Relaxed structures from a DFT study of B on Si's site next to a vacancy of N in Si3N4 (P63/m)

They can include metastable forms, forms that only their symmetry keeps from distorting, and reference structures, such as a clean host or a free molecule. Many lattices were held, and may come from another functional. Learned potentials proposed many of the starting structures, and made any amorphous part.

A supercell with the defect (1 B, 47 N and 35 Si atoms, charge +2), relaxed in r2SCAN:
83
Lattice="3.8027 -6.5865 -5.8122 3.8027 6.5865 -5.8122 7.6055 0 5.8122" pbc="T T T"
N 6.215 -1.983 -9.44
N 9.932 -0.15 -9.425
N 6.583 2.186 -9.368
Si 5.386 -1.524 -7.982
Si 10.02 -1.175 -8.004
N 5.216 0.198 -7.972
Si 7.399 2.655 -7.87
N 10.006 -0.219 -6.558
Si 7.813 -2.648 -6.531
N 6.213 -1.995 -6.527
Si 5.201 1.132 -6.509
Si 9.797 1.507 -6.523
N 6.684 2.054 -6.389
N 5.154 -4.647 -5.074
N 8.617 -2.156 -5.086
N 11.407 -2.197 -5.128
Si 5.375 -1.543 -5.075
Si 12.995 -1.529 -5.089
Si 10.031 -1.157 -5.094
N 5.156 0.162 -5.083
N 12.847 0.197 -5.073
N 8.887 1.932 -5.084
B 7.42 2.022 -5.084
N 4.753 4.437 -5.083
Si 5.656 5.819 -5.08
Si 3.56 -3.921 -5.043
N 3.786 -2.216 -5.041
N 6.688 2.05 -3.775
N 10.402 -4.403 -3.653
Si 5.198 1.139 -3.668
N 11.404 2.17 -3.655
Si 6.017 -4.978 -3.598
N 7.61 -4.366 -3.64
Si 7.817 -2.644 -3.635
N 6.209 -1.985 -3.613
N 2.384 -0.219 -3.609
N 10.003 -0.212 -3.641
Si 12.8 1.135 -3.609
Si 9.804 1.505 -3.646
N 3.814 2.181 -3.638
Si 3.973 3.883 -3.601
N 7.602 4.385 -2.352
Si 7.427 2.644 -2.298
N 5.198 -4.567 -2.151
Si 11.188 -3.898 -2.181
N 8.65 -2.194 -2.19
N 11.405 -2.192 -2.172
Si 5.381 -1.505 -2.166
Si 2.42 -1.169 -2.16
Si 10.037 -1.149 -2.183
N 5.19 0.213 -2.188
N 9.017 1.988 -2.192
N 4.817 4.401 -2.186
Si 9.18 5.081 -2.2
N 3.8 -2.195 -2.011
Si 7.882 -2.729 -0.75
Si 5.194 1.21 -0.782
N 6.61 2.192 -0.802
Si 11.582 3.879 -0.751
N 10.015 4.612 -0.752
Si 8.987 -5.448 -0.712
N 7.594 -4.415 -0.706
N 10.378 -4.408 -0.714
N 6.312 -1.929 -0.744
N 2.321 -0.151 -0.738
N 9.991 -0.212 -0.725
Si 9.825 1.51 -0.734
Si 2.209 1.608 -0.748
N 3.808 2.217 -0.72
N 11.426 2.181 -0.72
N 8.612 -2.163 0.728
Si 6.003 -1.221 0.722
Si 10.038 -1.146 0.734
N 5.252 0.255 0.712
N 8.983 1.958 0.715
Si 7.405 2.676 0.684
Si 7.882 -2.736 2.197
N 6.315 -1.925 2.194
Si 5.188 1.206 2.202
Si 9.813 1.511 2.174
N 5.193 0.215 3.622
N 8.978 2 3.618
N 8.653 -2.22 3.654

A supercell with the defect (1 B, 47 N and 35 Si atoms, charge +2), relaxed in HSE06:
83
Lattice="3.8027 -6.5865 -5.8122 3.8027 6.5865 -5.8122 7.6055 0 5.8122" pbc="T T T"
N 6.213 -1.983 -9.441
N 9.932 -0.149 -9.425
N 6.581 2.186 -9.368
Si 5.385 -1.525 -7.982
Si 10.02 -1.175 -8.005
N 5.215 0.198 -7.97
Si 7.397 2.655 -7.869
N 10.007 -0.22 -6.559
Si 7.814 -2.648 -6.531
N 6.213 -1.997 -6.528
Si 5.201 1.131 -6.507
Si 9.796 1.506 -6.522
N 6.685 2.051 -6.386
N 5.152 -4.654 -5.074
N 8.618 -2.157 -5.086
N 11.407 -2.197 -5.131
Si 5.374 -1.545 -5.075
Si 12.994 -1.529 -5.09
Si 10.032 -1.156 -5.095
N 5.156 0.16 -5.082
N 12.845 0.197 -5.072
N 8.885 1.927 -5.084
B 7.42 2.017 -5.084
N 4.745 4.447 -5.083
Si 5.649 5.829 -5.081
Si 3.558 -3.923 -5.043
N 3.785 -2.218 -5.04
N 6.69 2.046 -3.777
N 10.403 -4.4 -3.653
Si 5.199 1.138 -3.667
N 11.402 2.17 -3.655
Si 6.017 -4.977 -3.596
N 7.612 -4.366 -3.64
Si 7.818 -2.645 -3.635
N 6.209 -1.988 -3.614
N 2.386 -0.218 -3.61
N 10.004 -0.213 -3.642
Si 12.797 1.134 -3.608
Si 9.803 1.504 -3.646
N 3.816 2.182 -3.638
Si 3.972 3.885 -3.602
N 7.602 4.384 -2.355
Si 7.427 2.644 -2.3
Si 11.188 -3.896 -2.181
N 8.651 -2.193 -2.189
N 11.404 -2.191 -2.171
Si 5.38 -1.508 -2.167
Si 2.422 -1.168 -2.16
Si 10.038 -1.148 -2.184
N 5.192 0.212 -2.186
N 9.016 1.987 -2.192
N 4.816 4.402 -2.187
Si 9.178 5.08 -2.201
N 5.196 -4.567 -2.149
N 3.8 -2.196 -2.011
Si 7.882 -2.73 -0.75
Si 5.196 1.21 -0.781
N 6.61 2.194 -0.804
Si 11.581 3.881 -0.75
N 10.013 4.611 -0.754
Si 8.985 -5.448 -0.711
N 7.593 -4.415 -0.705
N 10.376 -4.407 -0.714
N 6.312 -1.931 -0.745
N 9.993 -0.211 -0.725
N 2.323 -0.149 -0.738
Si 9.826 1.512 -0.733
Si 2.21 1.61 -0.748
N 3.809 2.217 -0.718
N 11.428 2.183 -0.719
N 8.606 -2.156 0.728
Si 6.016 -1.22 0.722
Si 10.039 -1.145 0.733
N 5.265 0.257 0.712
N 8.984 1.959 0.716
Si 7.405 2.678 0.683
Si 7.883 -2.736 2.199
N 6.316 -1.926 2.193
Si 5.19 1.207 2.202
Si 9.814 1.514 2.175
N 5.195 0.214 3.622
N 8.978 2.001 3.619
N 8.654 -2.218 3.656

A supercell with the defect (1 B, 47 N and 35 Si atoms, charge +2), relaxed in PBEsol:
83
Lattice="3.8027 -6.5865 -5.8122 3.8027 6.5865 -5.8122 7.6055 0 5.8122" pbc="T T T"
N 6.225 -1.993 -9.44
N 9.947 -0.134 -9.415
N 6.563 2.188 -9.365
Si 5.392 -1.54 -7.981
Si 10.033 -1.161 -8
N 5.214 0.185 -7.969
Si 7.378 2.66 -7.868
N 10.01 -0.203 -6.555
Si 7.831 -2.652 -6.531
N 6.218 -2.017 -6.526
Si 5.195 1.123 -6.508
Si 9.787 1.524 -6.519
N 6.673 2.055 -6.382
N 5.134 -4.668 -5.074
N 8.631 -2.152 -5.088
N 11.406 -2.197 -5.129
Si 5.378 -1.56 -5.076
Si 13.002 -1.545 -5.088
Si 10.04 -1.142 -5.093
N 5.148 0.147 -5.084
N 12.844 0.183 -5.072
B 7.407 2.03 -5.083
N 8.874 1.955 -5.083
N 4.772 4.446 -5.082
Si 5.646 5.858 -5.079
Si 3.539 -3.927 -5.043
N 3.782 -2.222 -5.04
N 6.678 2.048 -3.778
N 10.389 -4.409 -3.655
Si 5.192 1.128 -3.667
N 11.403 2.168 -3.658
Si 6.012 -4.963 -3.592
N 7.612 -4.367 -3.643
Si 7.834 -2.647 -3.638
N 6.215 -2.006 -3.617
N 2.389 -0.203 -3.611
N 10.005 -0.195 -3.642
Si 12.788 1.121 -3.608
Si 9.795 1.525 -3.648
N 3.817 2.182 -3.638
Si 3.992 3.884 -3.603
N 7.6 4.381 -2.351
Si 7.41 2.645 -2.298
Si 11.169 -3.895 -2.182
N 8.666 -2.191 -2.194
N 11.403 -2.19 -2.173
Si 5.385 -1.526 -2.17
Si 2.434 -1.154 -2.162
Si 10.046 -1.132 -2.184
N 5.186 0.196 -2.19
N 9.011 2.006 -2.191
N 4.832 4.405 -2.186
Si 9.183 5.06 -2.197
N 5.185 -4.551 -2.149
N 3.799 -2.197 -2.01
Si 7.898 -2.734 -0.755
N 6.32 -1.949 -0.753
Si 5.187 1.191 -0.78
Si 2.204 1.625 -0.752
N 6.598 2.185 -0.803
Si 8.974 -5.464 -0.713
N 7.592 -4.417 -0.705
N 10.357 -4.407 -0.715
N 9.996 -0.195 -0.726
N 2.335 -0.134 -0.745
Si 9.821 1.529 -0.734
N 3.811 2.216 -0.717
N 11.43 2.183 -0.719
Si 11.601 3.882 -0.748
N 10.026 4.602 -0.749
N 8.607 -2.14 0.727
Si 6.036 -1.234 0.722
Si 10.046 -1.13 0.732
N 5.247 0.234 0.711
N 8.976 1.973 0.715
Si 7.388 2.677 0.683
Si 7.899 -2.739 2.202
N 6.323 -1.945 2.202
Si 5.179 1.187 2.2
Si 9.808 1.529 2.173
N 5.186 0.197 3.622
N 8.967 2.015 3.616
N 8.672 -2.217 3.657

A supercell with the defect (1 B, 47 N and 35 Si atoms, charge +2), relaxed in RPBE:
83
Lattice="3.8027 -6.5865 -5.8122 3.8027 6.5865 -5.8122 7.6055 0 5.8122" pbc="T T T"
N 6.227 -1.989 -9.441
N 9.952 -0.14 -9.417
N 6.568 2.187 -9.365
Si 5.393 -1.537 -7.983
Si 10.031 -1.164 -8
N 5.221 0.188 -7.969
Si 7.382 2.659 -7.868
N 10.006 -0.204 -6.555
Si 7.827 -2.65 -6.531
N 6.218 -2.011 -6.527
Si 5.199 1.125 -6.508
Si 9.788 1.523 -6.519
N 6.674 2.061 -6.383
N 5.134 -4.674 -5.074
N 11.406 -2.197 -5.131
N 8.626 -2.149 -5.087
Si 5.378 -1.557 -5.076
Si 13.002 -1.541 -5.089
Si 10.037 -1.143 -5.093
N 5.153 0.15 -5.084
N 12.85 0.186 -5.072
B 7.409 2.036 -5.083
N 8.877 1.964 -5.084
N 4.781 4.438 -5.082
Si 5.65 5.853 -5.079
Si 3.543 -3.928 -5.043
N 3.782 -2.222 -5.04
N 6.679 2.054 -3.778
Si 5.196 1.13 -3.668
N 11.404 2.169 -3.658
Si 6.012 -4.969 -3.593
N 7.612 -4.367 -3.643
Si 7.829 -2.645 -3.637
N 6.213 -2.002 -3.616
N 2.387 -0.207 -3.61
N 10 -0.196 -3.643
Si 12.792 1.124 -3.608
Si 9.795 1.524 -3.649
N 3.817 2.181 -3.637
Si 3.992 3.884 -3.603
N 7.601 4.381 -2.356
Si 7.412 2.644 -2.298
N 5.185 -4.559 -2.15
Si 11.172 -3.897 -2.183
N 8.659 -2.187 -2.193
N 11.403 -2.19 -2.176
Si 5.383 -1.522 -2.168
Si 2.432 -1.157 -2.161
Si 10.043 -1.134 -2.185
N 5.193 0.199 -2.19
N 9.009 2.001 -2.191
N 4.829 4.408 -2.185
Si 9.183 5.063 -2.197
N 3.8 -2.196 -2.001
Si 7.893 -2.732 -0.754
N 6.313 -1.95 -0.751
Si 5.188 1.192 -0.779
Si 2.205 1.619 -0.751
N 6.601 2.183 -0.802
Si 8.978 -5.461 -0.713
N 7.592 -4.417 -0.705
N 10.362 -4.409 -0.716
N 9.992 -0.198 -0.726
N 2.34 -0.139 -0.743
Si 9.821 1.526 -0.734
N 3.81 2.216 -0.716
N 11.43 2.183 -0.72
Si 11.6 3.882 -0.747
N 10.027 4.606 -0.749
N 8.603 -2.137 0.727
Si 6.03 -1.234 0.722
Si 10.044 -1.133 0.732
N 5.238 0.231 0.711
N 8.976 1.967 0.716
Si 7.391 2.676 0.683
Si 7.894 -2.737 2.201
N 6.317 -1.946 2.2
Si 5.18 1.188 2.2
Si 9.809 1.525 2.174
N 6.59 2.173 2.157
N 5.191 0.199 3.622
N 8.966 2.006 3.617
N 8.667 -2.213 3.655
